Relaxed surfaces of GaTa2Zr2B6 (P3m1)

Miller indices refer to the conventional cell with roughly a = 3.1 Å, c = 14.5 Å. A slab's termination, or an adsorbate's site, needn't be the most stable one. Unless it was free, the lattice is the bulk crystal's, which may come from another functional.

A (0001) slab (6 B, 1 Ga, 2 Ta and 2 Zr atoms), relaxed in r2SCAN with the first 5 atoms held:
11
Lattice="3.1288 0 0 -1.5644 2.7096 0 0 0 27.3089" pbc="T T F"
B 1.564 0.903 11.229
B 0 1.806 11.234
Zr 0 0 13.038
B 1.564 0.903 14.813
B 0 1.806 14.814
Ga 0 1.806 7.498
Ta 0 0 9.669
Ta 0 0 16.452
B 1.564 0.903 18.099
B 0 1.806 18.099
Zr 0 0 19.771

A (10-14) slab (30 B, 5 Ga, 10 Ta and 10 Zr atoms), relaxed in r2SCAN with the first 14 atoms held:
55
Lattice="3.1288 0 0 0 18.1866 0 0 0 24.6831" pbc="T T F"
B 0 1.551 10.615
B 1.564 15.245 10.655
B 1.564 4.733 11.852
B 0 0.476 12.067
Zr 0 6.64 12.142
Ga 0 9.56 12.06
B 1.564 14.173 12.109
Ta 1.564 2.327 12.316
Zr 0 16.16 12.459
B 0 4.199 12.58
Ta 1.564 11.835 12.624
B 0 13.631 12.831
B 1.564 18.123 12.791
B 0 3.118 14.028
B 1.564 7.919 7.501
Zr 0 9.763 7.57
B 0 3.791 7.786
Ga 0 12.747 7.754
B 1.564 17.438 7.827
B 0 7.382 8.036
Zr 0 1.239 8.116
Ta 1.564 5.546 8.089
B 1.564 3.178 8.217
B 0 16.854 8.202
Ta 1.564 15.113 8.341
B 0 6.372 9.678
Ga 1.564 11.173 9.766
B 1.564 2.093 9.86
Zr 1.564 8.297 9.922
B 0 15.781 9.957
Ta 0 3.949 10.167
Zr 1.564 17.775 10.297
B 1.564 5.829 10.391
Ta 0 13.462 10.469
Ga 1.564 7.93 14.207
B 1.564 17.044 14.242
B 0 12.585 14.327
Zr 1.564 5.002 14.385
Ta 0 0.704 14.486
Zr 1.564 14.54 14.608
B 1.564 2.546 14.74
Ta 0 10.253 14.761
B 0 16.492 14.942
B 1.564 12.032 15.05
Ga 0 6.432 16.412
Zr 0 3.258 16.481
Ta 1.564 17.24 16.545
B 1.564 1.423 16.572
B 1.564 10.967 16.617
B 0 15.441 16.623
Ta 1.564 8.69 16.824
Zr 0 12.933 16.81
B 0 0.812 16.887
B 0 10.337 17.106
B 1.564 14.874 17.076

A (01-14) slab (30 B, 5 Ga, 10 Ta and 10 Zr atoms), relaxed in r2SCAN with the first 15 atoms held:
55
Lattice="3.1288 0 0 0 18.1866 0 0 0 24.6831" pbc="T T F"
B 1.564 14.426 10.656
Ga 0 2.138 11.901
B 1.564 6.752 11.852
B 0 11.242 11.894
Ta 0 4.953 12.062
B 1.564 15.498 12.109
Zr 1.564 9.277 12.227
Ta 0 13.631 12.37
Zr 1.564 17.944 12.544
B 0 7.286 12.58
B 1.564 11.779 12.62
B 0 16.041 12.831
B 0 8.367 14.028
Ga 1.564 3.753 14.077
B 1.564 12.856 14.07
B 1.564 3.488 7.548
B 0 8.006 7.614
Ga 0 17.297 7.632
Ta 0 1.841 7.793
B 1.564 12.136 7.81
Zr 1.564 6.066 7.867
B 0 4.102 8.068
B 1.564 8.57 8.07
Ta 0 10.377 8.14
B 0 12.753 8.162
Zr 1.564 14.601 8.173
B 0 5.15 9.632
Ga 1.564 0.512 9.731
B 1.564 9.617 9.74
Ta 1.564 3.346 9.898
B 0 13.861 9.927
Zr 0 7.661 10.076
Ta 1.564 12.017 10.206
B 1.564 5.691 10.356
B 0 10.168 10.442
Zr 0 16.297 10.36
Ta 1.564 6.57 14.252
B 0 17.117 14.294
Zr 0 10.899 14.398
Ta 1.564 15.255 14.519
Zr 0 1.393 14.737
B 1.564 8.905 14.706
B 0 13.403 14.823
B 1.564 17.677 15.001
Ga 0 5.302 16.252
Ta 0 8.295 16.313
B 0 14.494 16.478
B 1.564 9.986 16.612
Zr 1.564 12.567 16.568
Ta 0 16.867 16.595
B 1.564 0.506 16.672
B 0 10.574 16.89
B 1.564 15.107 16.901
Zr 1.564 2.933 17.031
B 0 1.076 17.161

A (10-13) slab (30 B, 5 Ga, 10 Ta and 10 Zr atoms), relaxed in r2SCAN with the first 22 atoms held:
55
Lattice="3.1288 0 0 1.5644 16.714 0 0 0 26.6788" pbc="T T F"
Zr 1.564 0.869 11.349
B 1.564 15.568 11.261
B 3.129 2.86 11.424
Ga 3.129 10.988 11.813
B 3.129 15.124 12.048
Ta 1.564 13.318 12.076
B 1.564 6.175 12.235
Zr 3.129 8.104 12.275
B 3.129 1.982 13.003
Ta 1.564 3.85 13.009
B 3.129 5.74 13.027
B 3.129 14.25 13.629
Zr 1.564 16.265 13.717
B 1.564 1.542 13.791
Ga 1.564 9.67 14.181
Ta 3.129 12 14.444
B 1.564 13.807 14.416
B 3.129 4.857 14.603
Zr 1.564 6.786 14.643
B 1.564 0.665 15.37
Ta 3.129 2.532 15.376
B 1.564 4.422 15.394
B 1.564 8.771 7.521
Zr 3.129 10.589 7.471
B 3.129 8.288 8.111
B 3.129 4.708 8.327
Ta 1.564 6.483 8.4
B 1.564 4.154 8.836
B 1.564 0.223 8.95
Zr 3.129 2.215 8.98
Ga 1.564 12.365 9.327
B 1.564 16.408 9.43
Ta 3.129 14.682 9.761
B 3.129 7.498 9.874
Zr 1.564 9.435 9.89
B 1.564 3.294 10.605
B 1.564 7.052 10.648
Ta 3.129 5.17 10.664
B 1.564 12.983 16.03
B 3.129 0.211 16.135
Zr 3.129 14.954 16.054
Ga 3.129 8.38 16.462
Ta 1.564 10.725 16.777
B 3.129 12.536 16.818
Zr 3.129 5.354 17.098
B 1.564 3.499 17.211
Ta 1.564 1.17 17.623
B 3.129 2.946 17.703
B 1.564 16.121 17.937
Zr 1.564 13.671 18.448
B 3.129 11.723 18.507
B 3.129 15.617 18.461
Ga 1.564 7.32 18.552
Ta 3.129 9.521 19.02
B 1.564 11.186 19.092
